Relaxed structures: R-3m NaTmS2(0001) on Pnma SrIn2O4(100)

6 cells of NaTmS2(0001) on 2 of SrIn2O4(100), with [1-100] along [010]; the film is strained by −1.5% and −2.9% in the plane and +1.8% along its normal. The learned potential PET-MAD placed the film on the substrate, for up to three pairs of terminations. DFT then relaxed up to 6 Å on each side of the interface, with the rest of the substrate held and the rest of the film rigid, and the same atoms of each slab alone.

The interface (32 In, 18 Na, 64 O, 36 S, 16 Sr and 18 Tm atoms), relaxed in r2SCAN+rVV10:
184
Lattice="6.5497 0 0 0 11.516 0 0 0 53.76" pbc="T T F"
Sr 2.46 1.847 7.073
Sr 5.735 1.847 7.073
O 0.821 3.568 7.328
O 4.095 3.568 7.328
O 0.82 0.067 7.793
O 4.095 0.067 7.793
In 2.456 4.506 8.505
In 5.731 4.506 8.505
O 2.457 6.579 8.483
O 5.732 6.579 8.483
In 2.457 10.255 8.549
In 5.731 10.255 8.549
O 0.819 9.106 9.119
O 4.094 9.106 9.119
O 2.457 2.383 9.463
O 5.732 2.383 9.463
In 0.82 7.008 9.751
In 4.095 7.008 9.751
O 0.82 4.81 10.021
O 4.095 4.81 10.021
In 0.819 1.22 10.14
In 4.094 1.22 10.14
O 2.456 11.284 10.441
O 5.731 11.284 10.441
O 2.457 7.667 11.262
O 5.732 7.667 11.262
Sr 2.457 4.055 11.731
Sr 5.732 4.055 11.731
Sr 0.819 9.642 11.678
Sr 4.093 9.642 11.678
O 0.819 1.923 12.151
O 4.094 1.923 12.151
O 0.819 5.517 12.963
O 4.093 5.517 12.963
In 2.456 6.982 13.359
In 5.731 6.982 13.359
O 2.456 10.655 13.363
O 5.731 10.655 13.363
In 2.456 1.281 13.47
In 5.731 1.281 13.47
O 0.819 8.261 13.937
O 4.093 8.261 13.937
O 2.456 3.255 14.377
O 5.731 3.255 14.377
In 0.819 10.235 14.845
In 4.093 10.235 14.845
O 0.819 0.861 14.951
O 4.093 0.861 14.951
In 0.819 4.534 14.956
In 4.093 4.534 14.956
O 2.456 5.999 15.351
O 5.731 5.999 15.351
O 2.456 9.591 16.19
O 5.731 9.591 16.19
Sr 0.819 7.515 16.558
Sr 4.093 7.515 16.558
Sr 2.456 1.757 16.672
Sr 5.731 1.757 16.672
O 0.819 3.833 17.039
O 4.093 3.833 17.039
O 0.819 0.241 17.878
O 4.093 0.241 17.878
O 2.456 6.619 18.278
O 5.731 6.619 18.278
In 2.456 10.292 18.273
In 5.731 10.292 18.273
In 2.456 4.477 18.384
In 5.731 4.477 18.384
O 0.819 9.013 18.852
O 4.093 9.013 18.852
O 2.456 2.503 19.292
O 5.731 2.503 19.292
In 0.819 7.039 19.759
In 4.093 7.039 19.759
In 0.819 1.224 19.87
In 4.093 1.224 19.87
O 0.819 4.897 19.866
O 4.093 4.897 19.866
O 2.456 11.275 20.265
O 5.731 11.275 20.265
O 2.458 7.669 21.066
O 5.735 7.673 21.065
Sr 4.098 9.779 21.434
Sr 0.82 9.788 21.454
Sr 2.455 3.921 21.567
Sr 5.735 3.925 21.551
O 0.808 1.945 22.044
O 4.109 1.937 22.064
O 4.108 5.491 22.749
O 0.82 5.476 22.78
In 2.46 6.986 23.12
In 5.753 6.993 23.123
O 2.469 10.688 23.137
O 5.724 10.674 23.143
In 2.467 1.295 23.519
In 5.739 1.271 23.517
O 0.838 8.22 23.615
O 4.101 8.197 23.624
O 2.459 3.336 24.273
O 5.714 3.289 24.483
In 0.84 10.161 24.61
In 4.079 10.169 24.559
In 0.827 4.589 24.726
In 4.084 4.623 24.673
O 0.827 0.779 24.874
O 4.097 0.781 24.972
O 2.476 5.982 25.242
O 5.757 6.003 25.207
O 2.489 9.38 25.799
O 5.747 9.391 25.754
Sr 4.195 7.615 26.335
Na 5.181 2.291 26.544
Sr 0.918 7.604 26.471
Na 2.081 0.945 26.785
Na 5.184 10.793 27.31
S 3.039 3.025 28.572
S 6.279 5.063 28.598
S 6.315 1.131 28.725
S 2.884 6.961 28.797
S 2.974 10.729 28.826
S 6.194 8.791 28.866
Tm 0.824 3.117 30.115
Tm 4.079 4.964 30.106
Tm 4.066 1.174 30.255
Tm 0.74 6.867 30.341
Tm 0.802 10.748 30.316
Tm 4.022 8.832 30.363
S 5.187 3.106 31.691
S 1.91 4.945 31.726
S 1.868 1.207 31.751
S 5.093 6.848 31.796
S 5.144 10.776 31.819
S 1.832 8.816 31.851
Na 6.223 1.151 33.583
Na 2.948 3.07 33.583
Na 6.223 4.989 33.583
Na 2.948 6.909 33.583
Na 6.223 8.828 33.583
Na 2.948 10.747 33.583
S 4.047 1.151 35.389
S 0.772 3.07 35.389
S 4.047 4.989 35.389
S 0.772 6.909 35.389
S 4.047 8.828 35.389
S 0.772 10.747 35.389
Tm 1.858 1.151 36.919
Tm 5.133 3.07 36.919
Tm 1.858 4.989 36.919
Tm 5.133 6.909 36.919
Tm 1.858 8.828 36.919
Tm 5.133 10.747 36.919
S 6.216 1.15 38.447
S 2.942 3.07 38.447
S 6.216 4.989 38.447
S 2.942 6.908 38.447
S 6.216 8.828 38.447
S 2.942 10.747 38.447
Na 4.04 1.151 40.254
Na 0.765 3.07 40.254
Na 4.04 4.989 40.254
Na 0.765 6.909 40.254
Na 4.04 8.828 40.254
Na 0.765 10.747 40.254
S 1.864 1.15 42.042
S 1.864 4.989 42.042
S 1.864 8.828 42.042
S 5.115 3.07 42.054
S 5.115 6.909 42.054
S 5.115 10.748 42.054
Tm 6.226 1.148 43.614
Tm 2.917 3.066 43.628
Tm 6.226 4.987 43.614
Tm 2.917 6.905 43.628
Tm 6.226 8.825 43.614
Tm 2.917 10.743 43.628
S 4.005 1.15 45.211
S 0.759 3.07 45.177
S 4.005 4.988 45.211
S 0.759 6.909 45.177
S 4.005 8.827 45.211
S 0.759 10.747 45.177
Na 5.12 3.068 46.615
Na 5.12 6.906 46.615
Na 5.12 10.745 46.615

The strained slab of R-3m NaTmS2(0001) alone (18 Na, 36 S and 18 Tm atoms), relaxed in r2SCAN+rVV10:
72
Lattice="6.5497 0 0 0 11.516 0 0 0 33.6" pbc="T T F"
Na 5.153 3.05 7.184
Na 5.153 6.888 7.184
Na 5.153 10.727 7.184
S 6.27 1.13 8.588
S 2.965 3.05 8.618
S 6.27 4.969 8.588
S 2.965 6.888 8.618
S 6.27 8.807 8.588
S 2.965 10.727 8.618
Tm 4.043 1.13 10.134
Tm 0.808 3.049 10.126
Tm 4.043 4.969 10.134
Tm 0.808 6.888 10.126
Tm 4.043 8.807 10.134
Tm 0.808 10.727 10.126
S 5.157 3.05 11.649
S 5.157 6.888 11.649
S 5.157 10.727 11.649
S 1.86 1.13 11.657
S 1.86 4.969 11.657
S 1.86 8.807 11.657
Na 6.231 1.13 13.464
Na 2.957 3.05 13.464
Na 6.231 4.969 13.464
Na 2.957 6.888 13.464
Na 6.231 8.808 13.464
Na 2.957 10.727 13.464
S 4.056 1.13 15.27
S 0.781 3.05 15.27
S 4.056 4.969 15.27
S 0.781 6.888 15.27
S 4.056 8.808 15.27
S 0.781 10.727 15.27
Tm 1.866 1.13 16.799
Tm 5.141 3.05 16.799
Tm 1.866 4.969 16.799
Tm 5.141 6.888 16.799
Tm 1.866 8.808 16.799
Tm 5.141 10.727 16.799
S 6.225 1.13 18.328
S 2.95 3.049 18.328
S 6.225 4.969 18.328
S 2.95 6.888 18.328
S 6.225 8.807 18.328
S 2.95 10.727 18.328
Na 4.048 1.13 20.135
Na 0.773 3.05 20.135
Na 4.048 4.969 20.135
Na 0.773 6.888 20.135
Na 4.048 8.808 20.135
Na 0.773 10.727 20.135
S 1.872 1.13 21.923
S 5.123 3.05 21.935
S 1.872 4.969 21.923
S 5.123 6.889 21.935
S 1.872 8.807 21.923
S 5.123 10.727 21.935
Tm 6.234 1.128 23.494
Tm 2.925 3.046 23.509
Tm 6.234 4.966 23.494
Tm 2.925 6.884 23.509
Tm 6.234 8.805 23.494
Tm 2.925 10.723 23.509
S 4.013 1.129 25.092
S 0.767 3.05 25.058
S 4.013 4.968 25.092
S 0.767 6.888 25.058
S 4.013 8.807 25.092
S 0.767 10.727 25.058
Na 5.128 3.047 26.496
Na 5.128 6.886 26.496
Na 5.128 10.725 26.496

The interface (32 In, 18 Na, 64 O, 36 S, 16 Sr and 18 Tm atoms), relaxed in r2SCAN+rVV10:
184
Lattice="6.5497 0 0 0 11.516 0 0 0 53.76" pbc="T T F"
O 0.819 0.139 7.298
O 4.093 0.139 7.298
O 2.46 6.462 7.636
O 5.735 6.462 7.636
In 2.456 10.403 7.753
In 5.73 10.403 7.753
In 2.457 4.5 8.061
In 5.732 4.5 8.061
O 0.818 9.115 8.317
O 4.093 9.115 8.317
O 2.458 2.586 8.694
O 5.732 2.586 8.694
In 0.822 7.116 8.964
In 4.097 7.116 8.964
In 0.819 1.242 9.176
In 4.093 1.242 9.176
O 0.82 4.905 9.374
O 4.095 4.905 9.374
O 2.456 11.381 9.723
O 5.731 11.381 9.723
O 2.458 7.653 10.442
O 5.733 7.653 10.442
Sr 0.818 9.754 10.856
Sr 4.093 9.754 10.856
Sr 2.456 3.985 11.101
Sr 5.731 3.985 11.101
O 0.819 1.95 11.327
O 4.094 1.95 11.327
O 0.818 5.511 12.212
O 4.093 5.511 12.212
In 2.456 6.982 12.559
In 5.731 6.982 12.559
O 2.456 10.655 12.563
O 5.731 10.655 12.563
In 2.456 1.281 12.67
In 5.731 1.281 12.67
O 0.819 8.261 13.137
O 4.093 8.261 13.137
O 2.456 3.255 13.578
O 5.731 3.255 13.578
In 0.819 10.235 14.045
In 4.093 10.235 14.045
O 0.819 0.861 14.151
O 4.093 0.861 14.151
In 0.819 4.534 14.156
In 4.093 4.534 14.156
O 2.456 5.999 14.551
O 5.731 5.999 14.551
O 2.456 9.591 15.39
O 5.731 9.591 15.39
Sr 0.819 7.515 15.758
Sr 4.093 7.515 15.758
Sr 2.456 1.757 15.872
Sr 5.731 1.757 15.872
O 0.819 3.833 16.239
O 4.093 3.833 16.239
O 0.819 0.241 17.078
O 4.093 0.241 17.078
O 2.456 6.619 17.478
O 5.731 6.619 17.478
In 2.456 10.292 17.474
In 5.731 10.292 17.474
In 2.456 4.477 17.585
In 5.731 4.477 17.585
O 0.819 9.013 18.052
O 4.093 9.013 18.052
O 2.456 2.503 18.492
O 5.731 2.503 18.492
In 0.819 7.039 18.959
In 4.093 7.039 18.959
In 0.819 1.224 19.07
In 4.093 1.224 19.07
O 0.819 4.897 19.066
O 4.093 4.897 19.066
O 2.456 11.275 19.466
O 5.731 11.275 19.466
O 2.456 7.683 20.305
O 5.731 7.683 20.305
Sr 4.092 9.771 20.646
Sr 0.819 9.773 20.659
Sr 2.458 3.993 20.777
Sr 5.73 3.995 20.768
O 0.822 1.898 21.151
O 4.091 1.895 21.152
O 0.821 5.561 22.021
O 4.091 5.558 22.051
In 2.447 7.002 22.403
In 5.736 7.002 22.396
O 2.452 10.704 22.378
O 5.731 10.714 22.362
In 2.454 1.305 22.524
In 5.731 1.314 22.528
O 0.816 8.278 22.934
O 4.09 8.271 22.91
O 2.46 3.305 23.237
O 5.734 3.315 23.201
In 0.802 10.264 23.846
In 4.1 10.263 23.811
In 0.813 4.527 23.932
In 4.108 4.491 23.954
O 0.819 0.867 24.093
O 4.09 0.866 24.102
O 2.437 6.079 24.55
O 5.75 6.076 24.529
O 2.462 9.528 25.107
O 5.699 9.534 25.089
Sr 4.109 7.642 25.417
Sr 0.789 7.767 25.604
Sr 2.455 1.947 25.748
Sr 5.741 1.826 25.811
O 0.809 3.605 25.755
O 4.122 3.594 25.809
Na 2.401 4.845 26.697
Na 5.811 4.741 26.82
Na 3.084 10.335 27.033
S 4.07 0.81 28.429
S 0.776 6.451 28.462
S 4.078 8.327 28.458
S 0.794 10.329 28.453
S 0.767 2.649 28.593
S 4.031 4.584 28.759
Tm 1.855 0.719 30.018
Tm 1.861 8.41 29.983
Tm 5.168 10.325 29.953
Tm 5.146 2.643 30.106
Tm 1.846 4.548 30.149
Tm 5.135 6.497 30.105
S 6.238 8.441 31.536
S 2.981 10.311 31.499
S 6.218 0.679 31.557
S 2.937 2.602 31.614
S 6.211 4.577 31.643
S 2.922 6.534 31.596
Na 4.03 0.725 33.383
Na 0.755 2.645 33.383
Na 4.03 4.564 33.383
Na 0.755 6.483 33.383
Na 4.03 8.403 33.383
Na 0.755 10.322 33.383
S 1.854 0.725 35.19
S 5.129 2.645 35.19
S 1.854 4.564 35.19
S 5.129 6.483 35.19
S 1.854 8.403 35.19
S 5.129 10.322 35.19
Tm 6.215 0.725 36.719
Tm 2.94 2.645 36.719
Tm 6.215 4.564 36.719
Tm 2.94 6.483 36.719
Tm 6.215 8.403 36.719
Tm 2.94 10.322 36.719
S 4.023 0.725 38.248
S 0.748 2.644 38.248
S 4.023 4.564 38.248
S 0.748 6.483 38.248
S 4.023 8.402 38.248
S 0.748 10.322 38.248
Na 1.847 0.725 40.054
Na 5.122 2.645 40.054
Na 1.847 4.564 40.054
Na 5.122 6.483 40.054
Na 1.847 8.403 40.054
Na 5.122 10.322 40.054
S 6.22 0.725 41.843
S 6.22 4.564 41.843
S 6.22 8.402 41.843
S 2.921 2.645 41.854
S 2.921 6.484 41.854
S 2.921 10.322 41.854
Tm 4.032 0.723 43.414
Tm 0.724 2.641 43.428
Tm 4.032 4.561 43.414
Tm 0.724 6.479 43.428
Tm 4.032 8.4 43.414
Tm 0.724 10.318 43.428
S 1.811 0.724 45.012
S 5.115 2.645 44.977
S 1.811 4.563 45.012
S 5.115 6.483 44.977
S 1.811 8.402 45.012
S 5.115 10.322 44.977
Na 2.927 2.642 46.416
Na 2.927 6.481 46.416
Na 2.927 10.32 46.416

The interface (32 In, 18 Na, 64 O, 36 S, 16 Sr and 18 Tm atoms), relaxed in r2SCAN+rVV10:
184
Lattice="6.5497 0 0 0 11.516 0 0 0 53.76" pbc="T T F"
O 2.456 7.837 7.269
O 5.731 7.837 7.269
Sr 0.819 9.394 7.474
Sr 4.094 9.394 7.474
Sr 2.459 3.89 7.765
Sr 5.734 3.89 7.765
O 0.819 2.052 8
O 4.094 2.052 8
O 0.818 5.404 8.729
O 4.093 5.404 8.729
In 2.455 6.967 9.129
In 5.73 6.967 9.129
O 2.456 10.637 9.054
O 5.731 10.637 9.054
In 2.456 1.247 9.251
In 5.731 1.247 9.251
O 0.818 8.213 9.858
O 4.092 8.213 9.858
O 2.456 3.24 10.227
O 5.731 3.24 10.227
In 0.819 10.217 10.614
In 4.094 10.217 10.614
O 0.819 0.823 10.736
O 4.094 0.823 10.736
In 0.818 4.53 10.773
In 4.093 4.53 10.773
O 2.456 5.982 11.114
O 5.731 5.982 11.114
O 2.456 9.622 11.984
O 5.731 9.622 11.984
Sr 0.819 7.515 12.346
Sr 4.093 7.515 12.346
Sr 2.456 1.757 12.46
Sr 5.731 1.757 12.46
O 0.819 3.833 12.827
O 4.093 3.833 12.827
O 0.819 0.241 13.666
O 4.093 0.241 13.666
O 2.456 6.619 14.066
O 5.731 6.619 14.066
In 2.456 10.292 14.062
In 5.731 10.292 14.062
In 2.456 4.477 14.173
In 5.731 4.477 14.173
O 0.819 9.013 14.64
O 4.093 9.013 14.64
O 2.456 2.503 15.08
O 5.731 2.503 15.08
In 0.819 7.039 15.547
In 4.093 7.039 15.547
In 0.819 1.224 15.658
In 4.093 1.224 15.658
O 0.819 4.897 15.654
O 4.093 4.897 15.654
O 2.456 11.275 16.054
O 5.731 11.275 16.054
O 2.456 7.683 16.893
O 5.731 7.683 16.893
Sr 0.819 9.759 17.26
Sr 4.093 9.759 17.26
Sr 2.456 4.001 17.374
Sr 5.731 4.001 17.374
O 0.819 1.925 17.742
O 4.093 1.925 17.742
O 0.819 5.517 18.581
O 4.093 5.517 18.581
In 2.456 6.982 18.976
In 5.731 6.982 18.976
O 2.456 10.655 18.981
O 5.731 10.655 18.981
In 2.456 1.281 19.087
In 5.731 1.281 19.087
O 0.819 8.261 19.555
O 4.093 8.261 19.555
O 2.456 3.255 19.995
O 5.731 3.255 19.995
In 0.819 10.235 20.462
In 4.093 10.235 20.462
O 0.819 0.861 20.569
O 4.093 0.861 20.569
In 0.819 4.534 20.573
In 4.093 4.534 20.573
O 2.455 6.008 20.96
O 5.734 6.006 20.964
O 5.728 9.539 21.794
O 2.451 9.55 21.836
Sr 4.093 7.515 22.115
Sr 2.466 1.78 22.238
Sr 5.707 1.778 22.249
Sr 0.826 7.517 22.16
O 0.822 3.834 22.645
O 4.101 3.89 22.661
O 0.795 0.156 23.31
O 4.083 0.164 23.41
O 5.763 6.713 23.9
In 5.714 10.29 23.854
In 5.751 4.491 23.977
O 2.449 6.692 23.955
In 2.433 10.24 23.976
In 2.486 4.457 24.174
O 4.115 8.982 24.497
O 0.761 8.976 24.61
O 2.505 2.44 24.695
O 5.698 2.506 24.945
In 0.846 1.228 25.158
In 4.112 7.08 25.256
In 4.036 1.133 25.408
O 0.791 4.932 25.374
O 4.175 5.046 25.427
In 0.838 6.999 25.383
O 5.757 11.425 25.733
O 2.365 11.423 25.753
Na 6.189 9.519 26.792
Na 5.8 4.284 26.864
Na 6.106 1.089 27.544
S 0.671 6.994 28.108
S 3.974 8.825 28.388
S 3.869 1.194 28.627
S 3.937 4.943 28.605
S 0.707 3.036 28.673
S 0.745 10.786 28.761
Tm 5.024 6.911 29.901
Tm 1.786 4.988 30.003
Tm 1.812 8.814 29.97
Tm 5.02 10.716 30.093
Tm 1.777 1.159 30.227
Tm 5.018 3.1 30.159
S 6.156 5.077 31.539
S 2.865 6.922 31.488
S 6.151 8.751 31.502
S 2.86 10.676 31.626
S 6.08 1.134 31.667
S 2.825 3.138 31.664
Na 3.934 1.152 33.393
Na 0.659 3.071 33.393
Na 3.934 4.99 33.393
Na 0.659 6.91 33.393
Na 3.934 8.829 33.393
Na 0.659 10.748 33.393
S 1.758 1.152 35.2
S 5.033 3.071 35.2
S 1.758 4.99 35.2
S 5.033 6.91 35.2
S 1.758 8.829 35.2
S 5.033 10.748 35.2
Tm 6.119 1.152 36.729
Tm 2.844 3.071 36.729
Tm 6.119 4.99 36.729
Tm 2.844 6.91 36.729
Tm 6.119 8.829 36.729
Tm 2.844 10.748 36.729
S 3.927 1.151 38.258
S 0.652 3.071 38.258
S 3.927 4.99 38.258
S 0.652 6.909 38.258
S 3.927 8.829 38.258
S 0.652 10.748 38.258
Na 1.751 1.152 40.064
Na 5.026 3.071 40.064
Na 1.751 4.99 40.064
Na 5.026 6.91 40.064
Na 1.751 8.829 40.064
Na 5.026 10.748 40.064
S 6.101 1.152 41.864
S 2.849 3.071 41.853
S 6.101 4.991 41.864
S 2.849 6.909 41.853
S 6.101 8.829 41.864
S 2.849 10.748 41.853
Tm 3.903 1.148 43.438
Tm 0.662 3.068 43.424
Tm 3.903 4.986 43.438
Tm 0.662 6.907 43.424
Tm 3.903 8.825 43.438
Tm 0.662 10.746 43.424
S 1.745 1.152 44.987
S 4.99 3.07 45.022
S 1.745 4.99 44.987
S 4.99 6.909 45.022
S 1.745 8.829 44.987
S 4.99 10.747 45.022
Na 6.106 1.149 46.425
Na 6.106 4.988 46.425
Na 6.106 8.827 46.425
